Relaxed crystal structures

W2OsB2 (P4/mbm), relaxed in r2SCAN:
{"group": "P4/mbm", "cell": {"a": 5.988, "c": 3.116}, "sites": [["W", "4g", 0.1686, 0.6686, 0], ["Os", "2b", 0, 0, 0.5], ["B", "4h", 0.3865, 0.8865, 0.5]]}

W2ReB2 (P4/mbm), no spin, relaxed in r2SCAN:
{"group": "P4/mbm", "cell": {"a": 5.995, "c": 3.132}, "sites": [["W", "4g", 0.1685, 0.6685, 0], ["Re", "2b", 0, 0, 0.5], ["B", "4h", 0.3836, 0.8836, 0.5]]}

W2OsB2 (Immm), relaxed in r2SCAN:
{"group": "Immm", "cell": {"a": 3.065, "b": 4.87, "c": 7.562}, "sites": [["W", "4i", 0, 0, 0.3062], ["Os", "2b", 0, 0.5, 0.5], ["B", "4g", 0, 0.3196, 0]]}

Re2CoB2 (Immm), relaxed in r2SCAN:
{"group": "Immm", "cell": {"a": 7.095, "b": 4.463, "c": 3.095}, "sites": [["Re", "4f", 0.1994, 0.5, 0], ["Co", "2a", 0, 0, 0], ["B", "4h", 0, 0.293, 0.5]]}

Re2FeB2 (Immm), relaxed in r2SCAN:
{"group": "Immm", "cell": {"a": 7.215, "b": 4.587, "c": 3.015}, "sites": [["Re", "4f", 0.2005, 0.5, 0], ["Fe", "2a", 0, 0, 0], ["B", "4h", 0, 0.3025, 0.5]]}

Re2FeB2 (Immm), no spin, relaxed in r2SCAN:
{"group": "Immm", "cell": {"a": 7.038, "b": 4.48, "c": 3.117}, "sites": [["Re", "4f", 0.1995, 0.5, 0], ["Fe", "2a", 0, 0, 0], ["B", "4h", 0, 0.2904, 0.5]]}
